Relaxed crystal structures

NiAlSi (Pnma), relaxed in r2SCAN:
{"group": "Pnma", "cell": {"a": 6.753, "b": 3.917, "c": 6.028}, "sites": [["Al", "4c", -0.0366, 0.25, 0.6825], ["Ni", "4c", 0.1092, 0.25, 0.0567], ["Si", "4c", 0.2662, 0.25, 0.4026]]}

MgNiPb (Pnma), relaxed in r2SCAN:
{"group": "Pnma", "cell": {"a": 8.596, "b": 4.352, "c": 6.274}, "sites": [["Mg", "4c", -0.1273, 0.25, 0.7381], ["Ni", "4c", 0.1096, 0.25, 0.006], ["Pb", "4c", 0.3654, 0.25, 0.2492]]}

MgNiSb (Pnma), relaxed in r2SCAN:
{"group": "Pnma", "cell": {"a": 8.501, "b": 4.183, "c": 6.183}, "sites": [["Mg", "4c", -0.1143, 0.25, 0.7104], ["Ni", "4c", 0.1101, 0.25, 0.0015], ["Sb", "4c", 0.3613, 0.25, 0.2598]]}

MgNiSb (Pnma), relaxed in PBEsol:
{"group": "Pnma", "cell": {"a": 8.454, "b": 4.166, "c": 6.16}, "sites": [["Mg", "4c", -0.1112, 0.25, 0.7068], ["Ni", "4c", 0.1101, 0.25, 0.0037], ["Sb", "4c", 0.3583, 0.25, 0.2629]]}

MgNiAs (Pnma), relaxed in r2SCAN:
{"group": "Pnma", "cell": {"a": 8.085, "b": 3.904, "c": 5.949}, "sites": [["Mg", "4c", -0.1084, 0.25, 0.6853], ["Ni", "4c", 0.1056, 0.25, -0.0004], ["As", "4c", 0.3578, 0.25, 0.2695]]}
